Relaxed structures from a DFT study of an O vacancy near the interface of SiO2 on Si0.5Ge0.5(001) strained to Si

They can include metastable forms and reference structures, such as a clean host or a free molecule. Learned potentials proposed many of the starting structures, and made any amorphous part.

A periodic cell (Ge88H12O137Si178, charge +2), relaxed in HSE06:
415
Lattice="10.8886 10.8886 0 -10.8886 10.8886 0 0.5626 0.159 30.5215" pbc="T T T"
O -8.018 8.141 0.138
O -2.515 2.659 0.291
O 2.985 8.164 0.311
O -2.503 13.537 0.258
Si -6.943 9.296 0.624
Si -6.401 15.005 0.625
Si 4.368 15.001 0.63
Si 1.703 17.949 0.585
Si -1.773 9.085 0.7
Si 4.052 9.394 0.724
Si -9.529 12.092 0.708
Si 1.3 12.089 0.704
Si -3.577 12.39 0.749
Si -3.386 7.294 0.762
Si 7.275 12.412 0.784
Si -1.434 14.652 0.842
Si -3.358 18.217 0.778
Si -1.731 19.982 0.76
Si -1.466 3.764 0.912
Si 1.979 7.172 1.096
Ge -5.262 8.196 1.937
Si 2.81 16.276 1.881
Si 2.937 5.281 1.995
Ge 0.085 8.233 1.991
Ge 5.699 8.235 1.999
Si -8.059 10.842 2.018
Si 2.824 10.905 2.033
Si -2.557 16.364 2.013
Ge 0.149 19.097 1.966
Si -2.58 5.483 2.051
Si -2.584 10.79 2.117
Si 8.301 10.811 2.127
Ge -5.136 13.628 2.057
Ge 5.706 13.669 2.052
Ge 0.151 2.616 2.163
Ge 0.122 13.506 2.173
Ge 4.211 17.639 3.317
Si 1.545 4.038 3.449
Ge 4.277 6.804 3.382
Si -9.39 9.528 3.434
Si 1.524 9.552 3.445
Ge -6.664 12.253 3.371
Ge 4.222 12.29 3.403
Si 1.545 14.956 3.396
Ge -1.161 17.668 3.442
Si -3.887 4.136 3.491
Ge -1.174 6.765 3.478
Si -3.997 9.525 3.47
Si 6.933 9.559 3.534
Si -3.853 15.022 3.469
Ge -1.253 12.143 3.558
Ge 9.642 12.158 3.56
Si -8.007 8.161 4.756
Si -2.585 8.187 4.817
Si 2.882 8.175 4.787
Si -7.982 13.614 4.83
Si 2.885 13.659 4.82
Ge 5.558 16.317 4.847
Si -2.551 19.068 4.826
Si -2.564 2.754 4.863
Ge 0.196 5.38 4.882
Ge 0.149 10.8 4.938
Ge -5.336 10.874 4.868
Ge 5.55 10.898 4.886
Si -2.561 13.634 4.864
Ge -5.286 16.287 4.87
Ge 0.19 16.269 4.855
Ge 0.161 21.685 4.926
Ge -3.909 6.806 6.241
Ge 1.584 6.799 6.247
Si -6.722 9.5 6.217
Si 4.173 9.518 6.237
Ge 1.561 12.255 6.241
Ge 1.581 17.684 6.227
Si -1.22 4.054 6.266
Si -1.271 9.478 6.282
Ge -9.333 12.239 6.251
Ge -3.916 12.26 6.254
Ge 6.978 12.273 6.269
Si -1.213 14.944 6.254
Si -6.685 14.961 6.254
Si 4.198 14.975 6.255
Ge -3.889 17.705 6.25
Si -1.255 20.373 6.288
Si -2.572 5.397 7.634
Ge -5.31 8.205 7.641
Ge 5.582 8.204 7.644
Si -8.027 10.832 7.645
Si 2.856 10.847 7.649
Si -2.563 16.277 7.635
Ge 0.162 19.046 7.647
Ge 0.162 2.728 7.674
Si 2.891 5.41 7.669
Ge 0.15 8.161 7.652
Si -2.586 10.857 7.66
Si 8.307 10.857 7.662
Ge -5.293 13.645 7.663
Ge 0.158 13.619 7.671
Ge 5.591 13.658 7.664
Si 2.882 16.306 7.667
Ge -1.233 6.761 9.046
Si 1.52 9.516 9.049
Ge -6.7 12.242 9.026
Ge 4.192 12.248 9.029
Ge -1.229 17.653 9.042
Si 1.554 4.067 9.058
Ge 4.215 6.808 9.08
Si -3.932 9.537 9.056
Si 6.959 9.539 9.058
Ge -1.25 12.235 9.081
Ge 9.64 12.235 9.084
Si -3.892 14.969 9.059
Si 1.553 14.956 9.056
Si 6.995 14.974 9.062
Ge 4.211 17.698 9.079
Si 1.525 20.399 9.051
Si -2.587 8.164 10.405
Si -2.586 19.051 10.404
Ge 0.161 5.379 10.46
Si 2.852 8.204 10.467
Ge 0.151 10.836 10.476
Ge -5.321 10.889 10.453
Ge 5.566 10.889 10.454
Si -7.998 13.627 10.456
Si -2.585 13.639 10.486
Si 2.889 13.629 10.457
Si 8.305 13.64 10.486
Ge -5.265 16.299 10.473
Ge 0.158 16.266 10.458
Ge 5.62 16.303 10.474
Si 2.855 19.092 10.471
Ge 0.153 21.722 10.476
Si -1.282 9.48 11.814
Si 9.604 9.48 11.812
Si -1.222 4.069 11.881
Si 4.23 4.072 11.86
Ge -3.875 6.807 11.878
Ge 1.548 6.771 11.864
Si -6.718 9.578 11.854
Si 4.169 9.576 11.853
Ge -9.32 12.235 11.858
Ge 1.57 12.234 11.859
Ge -3.971 12.288 11.89
Ge 6.918 12.287 11.89
Si -1.225 14.957 11.88
Si 4.227 14.961 11.861
Ge -3.874 17.695 11.877
Ge 1.545 17.658 11.862
Ge 0.072 8.118 13.217
Ge -5.31 8.243 13.192
Ge 5.578 8.239 13.193
Si -2.654 10.8 13.174
Si 8.234 10.798 13.177
Ge 0.068 19.004 13.214
Ge 0.181 2.722 13.255
Si -2.538 5.412 13.291
Si 2.927 5.404 13.264
Si -8.015 10.887 13.329
Si 2.873 10.883 13.329
Ge 0.179 13.609 13.253
Si -2.538 16.3 13.293
Si 2.92 16.289 13.262
Ge -5.333 13.686 13.378
Ge 5.553 13.681 13.376
Ge -1.273 12.134 14.502
Ge 9.612 12.139 14.503
Si 1.463 20.336 14.55
Si 1.598 4.06 14.643
Ge 4.267 6.853 14.632
Si 1.47 9.443 14.559
Si 1.591 14.948 14.643
Ge 4.259 17.744 14.621
Si -3.973 9.537 14.651
Si 6.913 9.534 14.654
Si -3.867 15.035 14.738
Si 7.019 15.034 14.731
Ge -1.247 6.781 14.763
Ge -6.721 12.289 14.83
Ge 4.166 12.284 14.831
Ge -1.247 17.668 14.765
Si 0.056 10.72 15.862
Si 0.054 21.612 15.858
Si 2.811 8.174 15.983
Si -2.509 13.546 15.952
Si 8.373 13.55 15.954
Si 2.799 19.062 15.968
Ge 0.256 5.382 16.069
Ge -5.077 5.714 16.102
Ge 5.822 5.715 16.12
Si -2.637 8.24 16.072
Si 8.252 8.236 16.074
Ge 0.25 16.267 16.077
Si 3.011 2.993 16.229
Ge -5.26 10.884 16.16
Ge 5.626 10.879 16.166
Si 3.003 13.875 16.223
O 1.083 0.881 16.582
O 1.085 11.769 16.579
Si -0.807 3.615 17.22
Si -0.806 14.495 17.23
Si -6.907 9.619 17.342
Si 9.433 9.754 17.348
Si 4.223 15.491 17.339
Si 4.234 4.602 17.358
Si 1.834 6.575 17.387
Si 3.994 9.611 17.371
Si -1.455 9.751 17.355
Si -3.566 12.055 17.402
Si 7.319 12.054 17.403
Si 1.83 17.468 17.385
Si 0.795 2.008 17.709
O 2.288 2.655 17.715
Si 0.799 12.886 17.718
O 2.29 13.54 17.714
Ge -3.966 7.188 17.755
Ge 6.944 7.187 17.778
O 3.073 5.636 17.906
O -2.47 10.933 17.895
O 8.42 10.937 17.892
O 3.069 16.527 17.895
H -7.816 10.582 18.019
H 3.081 10.576 18.042
H -1.234 4.018 18.571
O -5.866 14.863 18.635
H -1.244 14.899 18.577
O 5.015 14.854 18.608
O 1.103 7.198 18.699
O -0.894 8.95 18.673
O -4.071 12.907 18.696
O 6.807 12.895 18.704
O 1.11 18.097 18.701
O -0.895 19.841 18.663
Si -5.572 8.563 18.881
Si 5.358 8.575 18.91
O 0.298 1.233 19.04
O 0.315 12.095 19.042
O -3.342 4.471 19.388
O -1.298 6.411 19.448
Si -0.255 7.662 19.424
Si -4.553 14.293 19.372
Si 6.322 14.29 19.357
O -3.334 15.368 19.42
Si -0.25 18.563 19.426
O -1.283 17.305 19.465
Si -2.881 6.024 19.599
Si -2.863 16.917 19.644
O -4.964 9.838 19.739
O 5.966 9.862 19.755
O -6.195 7.546 20.014
O 4.78 7.556 20.065
Si 0.034 1.269 20.625
Si 0.019 12.115 20.624
O 0.156 8.131 20.918
O -5.017 13.977 20.872
O 5.843 14.005 20.859
O 0.152 19.056 20.913
O -1.57 12.044 20.991
O 9.343 12.117 21.035
O 0.68 2.64 21.149
O -3.181 6.343 21.177
Si -5.26 10.393 21.235
Si 5.66 10.434 21.242
O -10.187 10.809 21.239
O 0.692 10.771 21.246
O 0.64 13.487 21.171
O -3.133 17.228 21.228
O -6.236 11.673 21.304
O 4.652 11.691 21.288
O -7.611 13.869 21.489
O 3.236 13.87 21.46
Si -6.376 7.672 21.618
Si 4.599 7.702 21.669
Si -6.159 13.233 21.723
Si 4.694 13.254 21.699
O 1.63 4.995 21.877
Si 0.039 9.429 21.87
O -3.858 10.857 21.863
O 7.047 10.945 21.878
O 1.556 15.845 21.908
Si 0.047 20.354 21.863
Si 1.805 3.374 22.026
O 3.074 7.303 22.026
Si 1.766 14.227 22.044
O 2.997 18.153 21.993
O -5.988 9.188 22.05
O 4.967 9.228 22.081
O -1.539 9.691 22.133
O 9.359 9.745 22.134
Si -2.301 11.116 22.109
Si 8.607 11.172 22.133
O -5.415 6.656 22.42
O 5.558 6.709 22.5
Si -3.909 6.132 22.6
Si -3.838 17.016 22.67
Si 2.358 6.092 22.81
Si 2.284 16.962 22.817
O -3.904 4.591 23.115
O -3.878 15.456 23.126
O 5.162 13.476 23.239
O 0.767 9.146 23.279
O -5.679 13.443 23.259
O 0.785 20.074 23.264
O 1.54 2.865 23.538
O -2.146 11.821 23.55
O 1.544 13.68 23.544
O 3.497 5.258 23.606
O 8.763 11.852 23.597
O 3.42 16.145 23.63
O -3.212 7.038 23.758
O 1.362 6.683 23.933
O 1.287 17.59 23.916
O -3.118 17.854 23.856
Si -4.661 14.4 24.075
Si 6.167 14.438 24.054
H 2.071 3.246 24.238
H 2.01 14.08 24.281
Si 0.664 8.043 24.44
Si 0.669 18.982 24.439
O -0.865 7.674 24.745
O -0.857 18.72 24.82
O -3.672 13.449 24.922
O 7.159 13.484 24.904
Si -2.805 12.089 24.985
Si 8.038 12.141 24.991
Si 3.97 5.14 25.126
Si -2.353 7.257 25.087
O 5.337 15.303 25.141
O -5.511 15.265 25.155
Si 3.888 16.003 25.152
Si -2.285 18.133 25.208
O -3.725 10.805 25.411
O 7.185 10.844 25.464
O 1.421 19.539 25.74
O 2.802 4.212 25.799
O 4.071 6.581 25.826
O 1.321 8.595 25.792
O 2.768 15.038 25.824
O 3.987 17.452 25.844
O -2.303 5.786 25.866
O -1.599 12.308 26.038
O -2.125 16.734 26.023
O -2.948 8.36 26.116
O 9.213 12.52 26.073
O 7.923 8.378 26.159
O -5.457 8.805 26.187
O 5.416 8.864 26.249
H 2.821 10.563 26.332
Si -4.026 9.553 26.391
Si 6.871 9.572 26.433
H -8.046 10.639 26.387
O 0.854 2.541 26.562
O 0.735 13.56 26.629
Si -6.367 7.659 26.898
Si 4.543 7.669 26.927
Si 2.128 9.415 26.923
Si -8.725 9.451 26.918
Si 2.097 3.485 27.026
Si -0.618 2.162 27.111
Si -0.747 13.115 27.134
Si 2.02 14.407 27.105
Si -2.106 5.288 27.349
O -1.527 14.502 27.481
Si -1.885 16.088 27.485
O -1.136 3.775 27.635
O -7.628 8.424 27.559
O 3.224 8.371 27.559
O -3.986 10.151 27.903
O 6.928 10.19 27.936
O 3.053 13.416 27.86
O -7.72 13.529 27.854
O 5.114 15.031 27.897
O -5.548 15.052 27.925
O 1.427 4.641 27.975
O -5.49 6.824 27.996
O 5.405 6.843 28.032
O 1.087 20.829 28.031
O -0.904 6.077 28.122
O 1.1 9.945 28.058
O 1.637 15.621 28.087
O -3.425 5.15 28.192
O -0.665 16.911 28.193
O -5.474 12.346 28.27
O 5.374 12.344 28.271
O -3.253 16.282 28.321
O -0.488 1.174 28.361
O -0.526 12.07 28.367
Si -6.259 13.726 28.53
Si 4.491 13.668 28.537
Si -0.028 4.799 28.58
Si 5.89 16.287 28.557
Si -4.83 16.358 28.592
Si -4.707 11.105 28.994
Si 6.186 11.143 29.007
Si 11.054 10.728 29.084
Si 0.133 10.758 29.063
Si 0.611 16.399 29.055
O -0.978 9.721 29.656
O 9.928 9.747 29.7
O -5.77 10.211 29.825
O 1.45 17.578 29.776
H -3.1 7.15 29.86
O 5.156 10.235 29.868
H -3.132 18.159 29.877
O -3.606 11.775 29.961
O 7.28 11.846 29.955
O -0.073 4.5 30.114
O -6.44 14.045 30.107
O 4.385 13.995 30.12
O 0.033 15.354 30.129
H 2.509 2.25 30.229
H 2.438 13.111 30.203
O 5.733 16.225 30.164
O -5.088 16.276 30.2
O -9.9 11.213 30.371
O 0.926 11.182 30.404

A periodic cell (Ge88H12O137Si178, charge +1, net moment 1 μB), relaxed in HSE06:
415
Lattice="10.8886 10.8886 0 -10.8886 10.8886 0 0.5626 0.159 30.5215" pbc="T T T"
O -8.021 8.141 0.145
O 2.974 8.181 0.221
O -2.517 2.659 0.303
O -2.506 13.538 0.265
Si 1.838 7.053 0.634
Si -6.944 9.295 0.635
Si 4.369 15 0.639
Si 1.7 17.95 0.596
Si -1.735 9.071 0.733
Si 4.013 9.358 0.703
Si -9.535 12.093 0.714
Si 1.306 12.084 0.718
Si -6.456 15.036 0.654
Si -3.379 7.306 0.769
Si -3.585 12.396 0.764
Si 7.273 12.412 0.79
Si -3.372 18.218 0.791
Si -1.741 19.979 0.766
Si -1.467 3.764 0.923
Si -1.436 14.649 0.854
Si 2.885 5.387 1.948
Ge -5.26 8.195 1.944
Ge 0.155 8.175 1.926
Si 2.807 16.274 1.888
Ge 5.67 8.227 1.998
Si -8.059 10.848 2.024
Si 2.814 10.875 2.037
Ge -5.15 13.649 2.049
Si -2.563 16.363 2.019
Ge 0.144 19.099 1.973
Si -2.582 5.487 2.054
Si -2.584 10.786 2.116
Si 8.296 10.809 2.133
Ge 5.701 13.662 2.061
Ge 0.157 2.627 2.173
Ge 0.117 13.499 2.182
Ge 4.211 17.64 3.321
Si 1.57 4.072 3.416
Ge -1.152 6.782 3.446
Ge 4.263 6.77 3.366
Si -9.391 9.53 3.436
Si 1.498 9.512 3.418
Ge -6.659 12.263 3.372
Ge 4.209 12.273 3.396
Si 1.541 14.95 3.401
Ge -1.166 17.667 3.446
Si -3.886 4.135 3.489
Si -3.996 9.528 3.475
Si 6.919 9.549 3.522
Si -3.858 15.019 3.477
Ge -1.257 12.131 3.566
Ge 9.644 12.161 3.558
Si -8.008 8.161 4.759
Si -2.573 8.182 4.803
Si 2.884 8.163 4.763
Si -7.984 13.635 4.814
Si 2.884 13.65 4.82
Ge 5.559 16.314 4.848
Si -2.559 19.07 4.825
Si -2.564 2.753 4.863
Ge 0.195 5.38 4.86
Ge 0.161 10.779 4.922
Ge -5.338 10.877 4.867
Ge 5.545 10.892 4.883
Si -2.56 13.631 4.863
Ge -5.288 16.303 4.862
Ge 0.187 16.267 4.857
Ge 0.161 21.69 4.928
Ge -3.902 6.808 6.231
Ge 1.585 6.796 6.231
Si -6.722 9.503 6.218
Si 4.163 9.507 6.224
Ge 1.553 12.244 6.234
Ge -9.327 12.251 6.239
Si -6.678 14.967 6.246
Ge 1.579 17.683 6.227
Si -1.216 4.06 6.256
Si -1.268 9.478 6.276
Ge -3.916 12.26 6.255
Ge 6.974 12.269 6.263
Si -1.215 14.942 6.256
Si 4.196 14.972 6.252
Ge -3.886 17.697 6.252
Si -1.258 20.375 6.284
Si -2.571 5.397 7.628
Ge -5.307 8.204 7.634
Ge 0.153 8.156 7.641
Ge 5.581 8.203 7.636
Si -8.03 10.838 7.64
Si 2.856 10.842 7.642
Si -2.56 16.28 7.638
Ge 0.16 19.047 7.645
Ge 0.162 2.732 7.666
Si 2.889 5.41 7.66
Si -2.584 10.854 7.656
Si 8.305 10.857 7.659
Ge -5.295 13.647 7.659
Ge 0.161 13.615 7.667
Ge 5.591 13.656 7.66
Si 2.882 16.304 7.665
Ge -1.231 6.762 9.04
Si 1.519 9.513 9.043
Ge -6.698 12.243 9.024
Ge 4.19 12.245 9.023
Ge -1.226 17.652 9.044
Si 1.524 20.402 9.046
Si 1.555 4.068 9.053
Ge 4.213 6.808 9.073
Si -3.931 9.536 9.052
Si 6.956 9.536 9.053
Ge -1.25 12.234 9.077
Ge 9.641 12.237 9.077
Si -3.892 14.969 9.056
Si 1.553 14.954 9.054
Si 6.995 14.973 9.057
Ge 4.213 17.699 9.073
Si -2.586 8.163 10.402
Si 8.302 8.163 10.401
Ge -5.322 10.888 10.45
Ge 5.566 10.888 10.45
Ge 0.161 5.379 10.455
Si 2.853 8.203 10.462
Ge 0.151 10.834 10.471
Si -7.999 13.627 10.453
Si -2.584 13.638 10.483
Si 2.89 13.626 10.453
Si 8.305 13.641 10.482
Ge -5.267 16.3 10.468
Ge 0.161 16.266 10.457
Ge 5.62 16.302 10.47
Si 2.855 19.093 10.466
Ge 0.151 21.723 10.471
Si -1.282 9.48 11.811
Si 9.603 9.481 11.809
Si 4.169 9.575 11.85
Si -1.222 4.07 11.877
Si 4.229 4.074 11.857
Ge -3.875 6.807 11.874
Ge 1.548 6.771 11.86
Si -6.719 9.579 11.851
Ge -9.32 12.235 11.854
Ge 1.569 12.233 11.855
Ge -3.97 12.287 11.887
Ge 6.919 12.286 11.886
Si -1.224 14.957 11.878
Si 4.227 14.96 11.857
Ge -3.875 17.694 11.874
Ge 1.547 17.659 11.86
Ge 0.073 8.118 13.215
Ge -5.311 8.242 13.189
Ge 5.578 8.24 13.19
Si -2.653 10.799 13.172
Si 8.235 10.8 13.175
Ge 0.18 13.609 13.25
Ge 0.069 19.006 13.21
Ge 0.181 2.723 13.252
Si -2.538 5.412 13.288
Si 2.926 5.404 13.262
Si -8.016 10.887 13.326
Si 2.873 10.883 13.327
Si -2.539 16.3 13.29
Si 2.921 16.29 13.26
Ge -5.334 13.686 13.375
Ge 5.553 13.682 13.373
Ge -1.272 12.134 14.5
Ge 9.612 12.141 14.502
Si 1.462 20.337 14.549
Si 1.598 4.06 14.642
Ge 4.267 6.854 14.63
Si 1.471 9.443 14.559
Si -3.974 9.537 14.649
Si 1.591 14.949 14.641
Ge 4.259 17.745 14.619
Si 6.913 9.534 14.652
Si -3.867 15.035 14.735
Si 7.019 15.034 14.729
Ge -1.247 6.782 14.761
Ge -6.722 12.291 14.828
Ge 4.166 12.285 14.829
Ge -1.247 17.669 14.762
Si 0.055 10.719 15.861
Si -2.509 13.545 15.949
Si 0.053 21.613 15.858
Si 2.812 8.175 15.984
Si 8.373 13.551 15.952
Si 2.798 19.063 15.967
Ge 0.256 5.383 16.067
Ge -5.077 5.715 16.101
Ge 5.821 5.715 16.12
Si -2.639 8.238 16.072
Si 8.25 8.236 16.073
Ge 0.25 16.268 16.074
Si 3.011 2.993 16.23
Ge -5.26 10.885 16.157
Ge 5.626 10.881 16.165
Si 3.002 13.876 16.221
O 1.079 0.878 16.591
O 1.082 11.765 16.586
Si -0.809 3.617 17.219
Si -0.807 14.497 17.227
Si -6.907 9.62 17.34
Si 9.431 9.754 17.346
Si 4.223 15.492 17.337
Si 4.233 4.603 17.358
Si 1.834 6.575 17.386
Si 3.996 9.612 17.373
Si -1.457 9.75 17.353
Si -3.566 12.056 17.398
Si 7.319 12.056 17.403
Si 1.829 17.469 17.385
Si 0.791 2.01 17.712
O 2.285 2.656 17.717
Si 0.797 12.888 17.718
O 2.288 13.54 17.714
Ge -3.967 7.188 17.758
Ge 6.943 7.187 17.779
O 3.072 5.637 17.908
O -2.471 10.934 17.895
O 8.421 10.938 17.893
O 3.069 16.527 17.895
H -7.814 10.583 18.021
H 3.084 10.577 18.045
H -1.235 4.019 18.571
O -5.866 14.865 18.637
H -1.245 14.901 18.574
O 5.016 14.856 18.607
O 1.101 7.197 18.698
O -0.896 8.951 18.673
O -4.07 12.909 18.694
O 6.809 12.897 18.705
O 1.109 18.097 18.703
O -0.895 19.842 18.662
Si -5.574 8.563 18.88
Si 5.36 8.577 18.913
O 0.293 1.242 19.047
O 0.314 12.102 19.048
O -3.344 4.473 19.396
Si -0.255 7.664 19.425
Si -4.553 14.293 19.371
Si 6.321 14.292 19.358
O -3.334 15.369 19.422
Si -0.25 18.564 19.425
O -1.3 6.414 19.457
O -1.284 17.306 19.466
Si -2.883 6.027 19.608
Si -2.864 16.919 19.645
O -4.966 9.838 19.742
O 5.97 9.864 19.759
O -6.199 7.548 20.015
O 4.784 7.559 20.072
Si 0.032 1.275 20.632
Si 0.018 12.119 20.629
O 0.16 8.137 20.916
O -5.013 13.974 20.872
O 5.837 14.007 20.859
O 0.148 19.059 20.913
O -1.57 12.044 20.997
O 9.342 12.128 21.046
O 0.683 2.642 21.16
O -3.18 6.343 21.187
Si -5.26 10.391 21.237
Si 5.659 10.44 21.243
O -10.193 10.811 21.241
O 0.693 10.776 21.25
O 0.636 13.491 21.179
O -3.131 17.229 21.231
O -6.233 11.674 21.31
O 4.646 11.694 21.282
O -7.608 13.869 21.486
O 3.231 13.873 21.464
Si -6.379 7.671 21.619
Si 4.603 7.707 21.675
Si -6.156 13.235 21.725
Si 4.689 13.255 21.699
O 1.637 4.997 21.881
Si 0.043 9.431 21.872
O -3.855 10.851 21.865
O 7.042 10.96 21.882
O 1.553 15.848 21.916
Si 0.038 20.356 21.864
Si 1.812 3.376 22.032
O 3.079 7.306 22.032
O 2.993 18.155 21.994
O -5.988 9.187 22.053
O 4.967 9.235 22.085
O -1.536 9.691 22.136
O 9.349 9.748 22.127
Si -2.3 11.115 22.115
Si 8.603 11.179 22.14
Si 1.763 14.231 22.052
O -5.419 6.653 22.418
O 5.566 6.719 22.508
Si -3.914 6.13 22.608
Si -3.831 17.02 22.676
Si 2.363 6.094 22.818
Si 2.281 16.967 22.824
O -3.912 4.588 23.118
O -3.877 15.459 23.128
O 5.159 13.47 23.238
O 0.772 9.146 23.279
O -5.678 13.449 23.26
O 0.77 20.078 23.267
O 1.554 2.866 23.543
O 3.502 5.261 23.612
O -2.147 11.819 23.555
O 8.765 11.848 23.607
O 1.543 13.682 23.551
O 3.416 16.151 23.639
O -3.227 7.033 23.774
O 1.363 6.685 23.936
O 1.283 17.598 23.919
O -3.105 17.854 23.861
Si -4.66 14.404 24.079
Si 6.161 14.433 24.058
H 2.076 3.253 24.248
H 1.995 14.089 24.294
Si 0.66 8.043 24.442
Si 0.667 18.989 24.447
O -0.874 7.675 24.725
O -0.854 18.721 24.841
O -3.67 13.451 24.92
O 7.154 13.48 24.905
Si -2.805 12.09 24.992
Si 8.04 12.142 25.003
Si 3.972 5.141 25.136
Si -2.356 7.26 25.097
O 5.327 15.295 25.144
O -5.507 15.269 25.159
Si 3.881 16.002 25.162
Si -2.284 18.132 25.222
O -3.73 10.808 25.413
O 7.189 10.843 25.472
O 1.433 19.553 25.735
O 2.803 4.207 25.799
O 4.07 6.583 25.829
O 1.304 8.595 25.797
O 2.757 15.041 25.829
O -2.297 5.795 25.882
O 3.987 17.451 25.853
O -1.6 12.311 26.041
O -2.129 16.733 26.035
O -2.945 8.37 26.119
O 9.212 12.531 26.081
O 7.92 8.379 26.166
O -5.456 8.804 26.193
O 5.416 8.864 26.253
H 2.802 10.564 26.326
Si -4.028 9.559 26.401
Si 6.868 9.573 26.445
H -8.04 10.646 26.406
O 0.852 2.546 26.566
O 0.73 13.56 26.641
Si -6.366 7.66 26.908
Si 4.54 7.672 26.935
Si 2.116 9.418 26.928
Si -8.723 9.457 26.928
Si 2.097 3.489 27.032
Si -0.619 2.174 27.123
Si -0.752 13.113 27.148
Si 2.014 14.408 27.116
Si -2.098 5.289 27.366
O -1.536 14.5 27.488
Si -1.894 16.087 27.5
O -1.13 3.786 27.642
O -7.63 8.424 27.564
O 3.218 8.377 27.551
O -3.993 10.163 27.907
O 6.926 10.193 27.944
O 3.055 13.421 27.864
O -7.724 13.531 27.859
O 5.114 15.036 27.9
O -5.557 15.054 27.935
O 1.43 4.654 27.968
O -5.488 6.826 28.003
O 5.403 6.844 28.035
O 1.079 20.83 28.032
O -0.903 6.088 28.138
O 1.087 9.95 28.057
O 1.631 15.626 28.092
O -3.424 5.151 28.198
O -0.671 16.909 28.204
O 5.378 12.35 28.27
O -5.486 12.351 28.29
O -3.263 16.282 28.33
O -0.488 1.177 28.366
O -0.539 12.066 28.374
Si 4.495 13.671 28.542
Si -0.012 4.821 28.597
Si -6.269 13.734 28.552
Si 5.893 16.288 28.567
Si -4.841 16.359 28.611
Si -4.712 11.112 29.008
Si 6.185 11.149 29.018
Si 11.048 10.729 29.092
Si 0.124 10.755 29.077
Si 0.606 16.398 29.067
O -0.981 9.722 29.675
O 9.922 9.746 29.703
O -5.771 10.206 29.832
O 1.446 17.578 29.785
H -3.116 7.161 29.87
O 5.161 10.254 29.885
O 7.289 11.86 29.948
H -3.124 18.152 29.886
O -3.609 11.78 29.97
O -0.072 4.481 30.118
O 4.389 13.998 30.122
O -6.461 14.058 30.121
O 0.032 15.35 30.137
H 2.501 2.24 30.225
O 5.788 5.389 30.213
H 2.446 13.121 30.229
O 5.732 16.226 30.171
O -9.903 11.207 30.378
O 0.931 11.194 30.4
